Relaxed structures: amorphous Nb78Ga15Si7 oxide

A learned potential made each cell by melting and quenching, and DFT then relaxed it at 0 K.

A cell of the glass, with its volume free (Ga5Nb23O69Si2), relaxed in r2SCAN+rVV10:
99
Lattice="11.3191 0 0 0 11.3191 0 0 0 11.3191" pbc="T T T"
Ga 4.883 9.322 0.008
O 1.603 4.696 0.222
O 8.305 0.627 0.431
O 7.184 5.143 0.662
O 0.522 9.022 0.909
O 10.726 0.221 0.96
O 5.755 10.77 1.076
O 10.86 2.781 1.26
O 3.586 9.058 1.264
O 6.462 2.808 1.592
Nb 8.586 6.086 1.556
O 10.371 5.209 1.676
Nb 0.761 4.343 1.866
Ga 9.202 11.113 1.85
Nb 1.995 9.553 1.959
O 2.105 2.836 2.072
O 7.637 7.489 2.213
O 2.089 0 2.646
O 8.997 9.602 2.757
O 8.457 1.115 3.026
Nb 7.394 2.872 3.117
O 1.458 5.572 3.068
O 7.837 4.774 3.176
O 1.903 8.437 3.386
O 9.496 6.655 3.537
Nb 2.151 1.683 3.57
Nb 8.562 8.322 3.988
O 9.362 3.074 4.094
O 0.814 3.057 4.209
O 10.64 0.436 4.324
O 3.758 1.961 4.322
Ga 1.975 6.839 4.299
Si 9.399 1.453 4.386
O 6.225 2.703 4.443
O 6.72 8.653 4.532
Nb 9.01 5.141 4.789
O 5.682 0.17 5.074
O 3.469 6.175 5.208
O 1.69 0.718 5.317
O 9.623 9.133 5.282
O 10.728 4.893 5.468
O 3.725 9.779 5.485
O 8.474 1.176 5.634
Si 0.509 3.694 5.667
Nb 5.743 9.762 5.682
Ga 10.68 10.549 5.744
O 8.636 6.71 5.845
O 1.08 7.378 5.797
Nb 5.101 1.952 5.954
O 7.806 4.247 6.011
O 4.432 3.623 6.417
O 1.78 4.362 6.367
O 0.878 9.811 6.505
Nb 2.578 10.883 6.451
O 11.161 2.613 6.667
O 7.309 10.278 6.676
Nb 3.435 5.255 6.807
O 3.948 0.852 7.044
O 6.593 1.902 7.199
O 10.037 0.048 7.336
Nb 8.058 0.469 7.448
O 5.333 8.82 7.369
Ga 9.445 6.81 7.518
Nb 1.206 8.017 7.527
O 5.061 5.816 7.656
Nb 7.927 3.753 7.841
O 2.867 7.119 7.823
O 11.215 6.836 7.994
O 1.483 0.867 8.152
O 8.992 2.248 8.219
O 8.992 5.162 8.247
O 2.755 9.995 8.232
Nb 11.1 1.574 8.269
O 8.852 8.298 8.408
Nb 4.984 7.47 8.583
O 2.9 4.586 8.812
O 6.624 4.058 9.142
O 0.393 9.116 9.203
O 7.541 11.3 9.154
O 6.662 7.065 9.366
Nb 2.918 0.1 9.566
O 10.519 0.401 9.835
O 11.171 2.742 9.765
O 2.962 2.008 10.098
Nb 8.111 8.138 10.084
O 4.608 10.866 10.106
O 4.225 7.987 10.181
Nb 2.956 3.84 10.429
O 5.982 1.839 10.575
O 6.711 9.302 10.7
Nb 11.132 10.001 10.688
O 9.379 9.445 10.912
O 1.845 10.827 10.883
Nb 6.647 0.145 10.96
O 8.515 3.013 10.958
Nb 6.56 3.638 11.012
O 4.65 4.211 11.084
O 8.97 6.838 11.146
Nb 10.049 1.92 11.2

A cell of the glass, with its volume free (Ga4Nb24O70Si2), relaxed in r2SCAN+rVV10:
100
Lattice="11.1987 0 0 0 11.1987 0 0 0 11.1987" pbc="T T T"
O 6.237 5.827 0
O 0.003 5.855 0.08
O 3.683 4.494 0.227
O 7.542 10.518 0.405
O 5.689 8.57 0.683
O 3.645 10.114 0.721
O 1.835 7.822 0.814
Nb 2.405 3.064 0.89
O 8.895 5.222 0.859
O 1.029 1.783 1.076
O 9.888 0.218 1.32
Nb 5.721 10.419 1.345
Ga 6.473 7.1 1.523
O 8.174 7.937 1.472
Nb 3.613 8.241 1.459
Nb 8.98 9.59 1.641
O 5.236 0.996 1.767
O 1.282 4.377 1.829
Nb 10.764 5.217 1.8
O 10.952 8.957 1.758
O 10.167 3.3 2.173
O 4.589 6.751 2.159
Nb 10.903 1.261 2.407
O 3.401 2.779 2.48
O 7.177 2.769 2.579
O 4.786 9.397 2.731
O 7.213 10.308 2.733
O 11.197 6.562 2.928
Nb 5.409 2.291 3.154
O 2.5 8.583 3.176
O 6.658 6.549 3.315
Ga 0.642 8.299 3.323
O 0.726 0.02 3.378
O 8.892 5.186 3.538
O 3.041 5.489 3.471
O 9.353 9.633 3.538
Nb 8.779 3.209 3.579
O 9.435 1.448 3.709
O 5.207 4.072 3.725
O 1.076 2.52 3.808
O 3.426 0.01 3.978
Nb 4.888 5.948 4.101
Nb 2.393 3.97 4.275
Nb 1.984 0.951 4.617
O 5.847 1.318 4.63
Nb 4.027 9.351 4.615
Nb 7.716 9.895 4.607
Nb 7.968 6.25 4.946
O 4.23 7.471 4.953
O 5.876 9.681 5.003
O 0.261 8.365 5.142
O 3.191 2.474 5.22
O 7.506 3.269 5.167
O 9.976 3.506 5.188
O 8.073 8.115 5.205
O 1.053 4.833 5.272
O 6.353 5.739 5.627
O 7.933 0.116 5.827
O 3.782 4.868 5.772
O 1.361 0.443 6.236
Nb 7.089 1.852 6.198
O 9.29 5.772 6.232
O 3.293 9.783 6.194
Nb 10.807 4.498 6.458
Nb 0.083 8.11 6.971
O 0.368 2.789 7.095
O 5.547 2.384 7.159
Nb 4.236 3.812 7.254
O 0.547 6.295 7.392
O 8.408 2.316 7.51
Ga 2.293 10.684 7.512
O 9.625 8.586 7.629
O 1.182 9.271 7.804
O 2.771 3.215 8.045
O 10.675 4.491 8.601
O 5.033 4.954 8.574
O 3.734 10.627 8.693
Nb 0.758 2.465 8.874
O 1.692 0.862 8.962
Si 8.64 2.186 9.109
O 7.325 9.577 9.116
O 2.524 5.763 9.227
Ga 8.815 8.545 9.274
O 10.197 1.904 9.456
Nb 0.674 5.69 9.453
O 7.667 0.997 9.584
O 8.541 6.713 9.564
O 0.331 7.611 9.567
O 8.08 3.575 9.779
Si 7.006 10.817 10.063
Nb 4.204 5.712 10.192
Nb 3.235 0.001 10.343
O 1.266 3.702 10.266
Nb 7.947 5.294 10.542
O 5.45 11.054 10.533
O 1.484 10.238 10.659
O 3.93 7.399 10.773
O 9.753 9.179 10.792
O 3.337 1.785 10.893
Nb 0.486 8.771 11.087

A cell of the glass, with its volume free (Ga5Nb23O69Si2), relaxed in r2SCAN+rVV10:
99
Lattice="11.2925 0 0 0 11.2925 0 0 0 11.2925" pbc="T T T"
O 5.269 0.337 0.122
O 4.004 2.895 0.221
O 6.533 7.05 0.246
O 4.986 9.082 0.217
Nb 2.086 2.929 0.299
O 7.995 10.16 0.325
O 2.464 7.035 0.427
O 0.347 9.313 0.452
O 10.576 0.299 0.622
Si 4.237 10.462 0.594
Nb 5.727 2.343 0.673
O 7.649 1.416 0.866
O 11.033 6.485 0.97
Nb 9.82 9.498 1.001
O 6.435 4.034 1.131
Ga 1.227 10.979 1.08
O 1.865 1.451 1.323
O 1.201 4.268 1.413
O 4.58 6.443 1.624
Nb 6.591 5.83 1.7
Nb 9.343 1.516 1.795
O 8.329 6.041 2.17
O 4.034 10.599 2.184
O 5.361 1.778 2.437
O 10.67 2.723 2.397
Ga 10.035 6.609 2.508
O 9.707 8.465 2.64
O 9.376 10.968 2.611
O 1.301 10.366 2.837
Si 0.352 3.968 2.853
O 4.21 4.425 3.199
O 3.022 7.957 3.195
O 8.35 2.019 3.343
O 6.82 10.418 3.29
O 10.865 5.268 3.388
O 6.095 6.332 3.466
Nb 3.957 6.415 3.748
Nb 5.188 11.164 3.651
O 1.365 3.464 4.002
Nb 4.767 2.939 4.147
Nb 2.368 9.541 4.087
O 3.574 1.309 4.152
Nb 8.631 10.028 4.282
O 6.524 3.585 4.645
O 2.488 5.758 4.746
O 4.248 9.959 4.701
O 5.912 1.188 4.88
O 7.671 8.585 4.893
Ga 6.584 7.17 5.038
Nb 7.679 2.119 5.144
O 1.151 8.771 5.196
O 8.227 0.199 5.308
O 4.748 7.114 5.295
O 11.05 0.807 5.45
O 10.095 9.647 5.526
O 3.752 3.353 5.68
O 2.027 10.948 5.663
Nb 1.868 4.236 5.758
Ga 3.002 1.226 5.924
O 9.232 2.775 5.97
O 7.59 6.018 6.025
Nb 0.337 10.355 6.35
O 0.125 4.178 6.356
O 1.654 2.32 6.604
Nb 10.929 2.211 6.678
O 6.777 2.157 7.102
O 4.229 0.765 7.213
O 2.566 5.058 7.482
Nb 7.181 5.538 7.736
O 11.035 0.458 7.808
O 5.412 5.029 7.771
O 1.043 9.43 7.947
Nb 5.559 1.488 8.244
O 8.328 4.234 8.374
O 10.366 2.625 8.561
O 4.21 2.894 8.811
Nb 3.739 4.67 8.823
O 7.484 7.049 8.769
O 6.316 11.109 8.923
O 8.972 0.432 9.673
O 3.217 8.427 9.662
Nb 1.548 9.146 9.748
Nb 10.83 1.051 9.76
O 0.651 7.464 9.793
Nb 9.527 3.993 9.911
O 11.096 4.924 9.892
O 4.623 6.06 9.933
O 0.759 10.998 9.942
O 6.462 2.097 10.092
O 1.047 2.274 10.229
O 2.4 4.668 10.321
Nb 7.328 0.177 10.494
Ga 8.064 7.043 10.497
O 8.544 5.277 10.815
Nb 0.961 6.065 11.018
O 9.743 2.571 11.134
O 9.339 8.164 11.109
Nb 4.27 7.343 11.213
O 2.718 10.423 11.282

A cell of the glass, with its volume free (Ga4Nb24O70Si2), relaxed in r2SCAN+rVV10:
100
Lattice="11.2843 0 0 0 11.2843 0 0 0 11.2843" pbc="T T T"
O 4.876 1.797 0.077
Nb 9.413 3.889 0.173
O 7.059 0.139 0.3
O 2.079 1.532 0.397
O 9.917 2.003 0.371
O 4.411 6.187 0.529
O 3.792 10.625 0.531
O 1.914 8.608 0.594
Nb 9.105 7.177 0.831
O 9.318 10.493 0.781
O 8.324 5.454 0.875
O 11.001 4.338 1.045
O 7.547 8.501 1.075
O 7.909 3.004 1.173
Nb 5.258 0.415 1.258
Nb 8.669 0.867 1.263
O 10.83 7.744 1.434
Nb 3.873 4.906 1.833
O 2.038 5.655 1.898
O 5.428 3.737 2.145
Nb 1.94 1.209 2.223
Nb 0.911 8.832 2.226
O 5.737 10.022 2.167
O 1.216 10.71 2.164
O 2.734 3.297 2.368
Nb 0.986 4.197 2.446
O 6.668 1.307 2.453
Si 6.791 8.879 2.503
O 0.446 2.247 2.59
O 3.944 0.902 2.654
O 8.726 7.17 2.827
Nb 7.073 3.305 2.905
O 9.029 0.795 3.099
O 6.047 7.629 3.188
O 9.103 3.967 3.374
O 4.265 5.683 3.438
O 2.047 7.898 3.362
O 7.853 9.551 3.617
O 10.885 9.18 3.708
O 6.852 5.065 3.908
Ga 8.613 5.669 3.973
O 0.403 4.561 4.137
Nb 7.439 0.485 4.36
O 2.211 1.256 4.385
Nb 9.386 8.396 4.383
O 3.155 9.963 4.353
Ga 3.88 0.297 4.564
O 7.294 2.382 4.591
O 5.699 0.123 4.718
Ga 10.318 3.398 4.666
Nb 5.515 6.531 4.665
Si 2.773 8.49 4.734
O 9.79 6.647 4.984
O 4.104 7.67 5.192
O 11.137 1.881 5.279
O 7.175 7.158 5.607
O 1.613 8.383 5.87
O 8.146 0.049 6.011
O 4.861 5.191 6.005
Nb 1.429 1.539 6.14
O 9.158 8.946 6.144
O 2.522 3.243 6.331
O 9.62 3.957 6.29
O 3.554 0.646 6.507
O 1.03 11.039 6.805
O 5.266 2.645 6.955
Nb 4.05 3.961 7.11
Nb 8.007 7.844 7.263
O 5.82 10.498 7.367
Nb 1.498 9.356 7.521
O 3.378 8.982 7.632
O 9.084 1.694 7.745
O 0.519 2.343 7.816
Nb 10.201 3.231 7.886
O 6.157 7.63 7.947
Nb 7.906 0.258 7.963
Nb 4.643 0.936 8.027
O 9.113 6.699 8.122
O 11.277 5.005 8.19
O 0.178 8.173 8.179
O 8.044 9.474 8.338
Nb 5.151 9.125 8.444
O 6.489 1.215 8.668
O 3.959 5.232 8.66
O 3.544 2.325 8.838
Nb 10.954 6.522 9.073
O 4.097 10.876 9.257
O 1.607 10.041 9.413
O 9.339 3.706 9.598
O 8.787 0.012 9.657
O 1.547 6.471 9.898
O 3.9 8.029 9.95
O 6.184 9.438 10.083
Nb 3.301 5.992 10.205
O 9.078 8.249 10.482
Nb 2.924 9.539 10.614
Nb 7.993 9.819 10.56
Ga 3.306 2.445 10.664
O 10.161 6.02 10.681
O 3.088 4.239 11.053

A cell of the glass, with its volume free (Ga5Nb23O69Si2), relaxed in r2SCAN+rVV10:
99
Lattice="11.2767 0 0 0 11.2767 0 0 0 11.2767" pbc="T T T"
O 8.019 2.337 0.092
Nb 10.109 2.925 0.228
O 0.368 6.523 0.154
O 10.586 9.418 0.193
Nb 4.511 10.814 0.212
Nb 1.706 5.086 0.34
O 6.191 0.186 0.352
O 3.115 6.43 0.441
O 8.894 7.215 0.419
O 3.431 0.955 0.735
O 2.295 3.39 0.963
Nb 10.507 7.668 1.03
Ga 7.069 7.04 1.133
Nb 3.721 7.941 1.306
Ga 7.159 1.389 1.383
O 11.263 2.19 1.487
O 9.397 4.092 1.541
O 1.829 8.568 1.472
Nb 1.85 1.621 1.602
O 1.044 11.11 1.567
O 7.139 8.867 1.658
O 5.253 6.971 2.036
O 4.086 9.956 1.977
O 8.151 0.239 2.435
O 1.59 5.407 2.365
Si 1.126 9.731 2.386
O 7.665 5.97 2.484
O 6.098 2.09 2.682
O 10.256 6.715 2.731
O 10.981 9.032 2.829
Nb 7.407 9.954 3.067
Nb 9.044 4.975 3.207
O 2.363 1.675 3.322
O 5.262 4.625 3.312
O 3.58 7.895 3.357
O 1.985 10.021 3.749
Nb 4.745 6.303 3.94
O 7.952 3.697 4.034
O 10.786 4.417 3.96
O 5.776 10.148 3.97
Nb 1.257 5.125 4.143
Nb 3.813 9.741 4.116
Nb 6.116 3.141 4.213
O 8.622 9.102 4.183
Nb 10.103 7.927 4.402
O 3.199 5.696 4.714
O 8.97 6.439 4.885
O 0.564 6.662 4.992
O 4.225 2.755 5.108
O 6.105 6.949 5.066
O 3.828 0.133 5.163
O 1.67 3.564 5.205
O 0.668 0.905 5.321
Nb 2.565 1.934 5.293
O 6.496 1.834 5.648
O 3.855 8.724 5.735
O 6.177 4.382 5.937
O 10.722 8.576 6.007
Ga 5.439 0.353 6.128
O 9.297 10.997 6.429
Nb 7.426 6.533 6.46
Nb 10.678 0.96 6.617
O 9.903 2.691 6.73
O 6.546 10.322 6.701
Ga 0.388 7.199 6.846
O 8.15 8.113 6.931
O 8.466 5.027 7.13
O 2.389 1.704 7.204
Nb 5.546 3.117 7.242
Si 3.17 8.665 7.229
O 2.021 7.578 7.411
O 2.601 10.189 7.413
O 4.905 1.356 7.583
O 3.918 3.974 7.709
Nb 8.053 10.192 7.772
O 0.684 3.776 7.855
Nb 10.008 4.274 7.859
O 10.758 6.014 7.869
O 6.289 6.59 7.992
O 0.246 0.497 8.21
O 4.268 8.373 8.369
Nb 2.317 3.482 8.602
Nb 2.448 0.269 8.715
O 7.897 0.536 8.694
O 6.64 3.241 8.713
O 9.764 9.791 8.846
O 7.049 9.099 9.197
O 9.364 3.394 9.44
Nb 5.792 7.803 9.373
Ga 7.87 2.17 9.521
O 2.272 1.992 9.726
O 4.021 11.077 9.652
O 2.453 4.849 9.858
O 1.451 10.52 9.985
Nb 10.814 10.66 10.075
O 10.201 1.041 10.625
O 6.255 6.72 10.797
O 0.14 4.034 10.854
O 4.582 8.815 11.063

A cell of the glass, with its volume free (Ga4Nb24O70Si2), relaxed in r2SCAN+rVV10:
100
Lattice="11.4173 0 0 0 11.4173 0 0 0 11.4173" pbc="T T T"
Nb 9.268 5.874 0.062
O 2.181 0.208 0.198
O 11.044 9.903 0.236
O 2.556 5.733 0.319
Nb 6.009 9.599 0.447
O 4.408 8.537 0.693
O 11.293 6.07 0.817
O 1.098 3.263 0.916
O 8.49 4.395 0.874
Nb 0.057 8.083 0.906
O 3.599 2.219 1.207
O 6.716 7.884 1.262
O 1.867 8.118 1.375
Ga 1.866 1.578 1.49
O 0.055 1.041 1.843
O 6.057 3.09 1.838
O 9.029 6.707 1.781
O 6.183 10.358 2.189
O 8.761 11.058 2.315
Si 4.592 2.607 2.402
O 8.856 2.256 2.535
Nb 7.683 3.698 2.578
O 10.84 8.365 2.57
Nb 7.451 7.181 2.738
O 6.777 5.492 2.807
Nb 10.171 0.874 3.047
O 3.696 6.649 3.028
O 2.37 0.728 3.184
O 5.022 1.223 3.251
O 3.587 9.6 3.257
O 3.855 3.585 3.451
Nb 7.533 10.385 3.521
O 8.52 8.799 3.774
Nb 3.815 11.354 3.893
O 8.93 4.592 3.983
O 10.716 10.642 4.043
O 6.208 7.879 4.126
Nb 3.003 7.973 4.095
Ga 3.729 5.173 4.216
O 6.817 3.089 4.358
O 10.763 1.968 4.485
Nb 10.769 8.838 4.484
O 8.173 0.458 4.615
O 1.191 8.591 4.64
O 10.379 6.839 4.903
O 5.862 10.522 4.88
O 2.269 6.079 5.034
O 5.101 5.526 5.407
Nb 9.457 5.416 5.532
Nb 7.365 1.879 5.59
O 4.062 8.053 5.581
O 7.749 6.411 5.785
Nb 5.977 7.074 5.805
O 3.536 11.378 5.773
O 10.92 4.163 6.115
O 9.983 9.141 6.231
Nb 10.85 2.149 6.395
O 1.159 1.277 6.544
O 8.783 2.645 6.454
O 5.977 1.202 6.624
O 10.13 0.411 6.806
Ga 2.099 6.416 6.814
Nb 5.761 10.597 6.796
O 3.311 2.636 7.167
O 6.22 8.652 7.151
O 7.62 10.779 7.238
Nb 2.818 0.883 7.327
O 2.026 8.203 7.43
O 9.254 5.359 7.632
Nb 9.415 10.332 7.594
O 3.36 5.462 7.709
O 0.578 5.987 7.734
O 5.897 6.294 8.013
O 4.456 10.97 8.092
O 10.983 2.786 8.225
Nb 10.84 4.683 8.272
O 1.899 10.967 8.627
Si 4.555 5.688 8.767
O 8.537 8.765 8.796
O 10.967 9.365 8.767
Ga 3.201 3.428 8.874
Nb 1.383 9.059 8.874
Nb 7.078 7.608 8.979
O 3.185 1.556 9.344
O 4.731 4.238 9.442
O 9.429 11.183 9.391
O 1.603 4.1 9.573
O 4.109 6.813 9.866
O 6.09 8.62 10.042
O 2.974 9.354 10.132
O 10.552 4.901 10.233
O 7.875 6.38 10.212
O 1.224 7.716 10.309
Nb 3.303 11.299 10.27
Nb 9.538 9.715 10.535
O 9.916 7.793 10.952
O 5.02 11.026 11.072
Nb 1.062 4.715 11.292
Nb 3.059 7.588 11.256
O 7.902 9.934 11.405
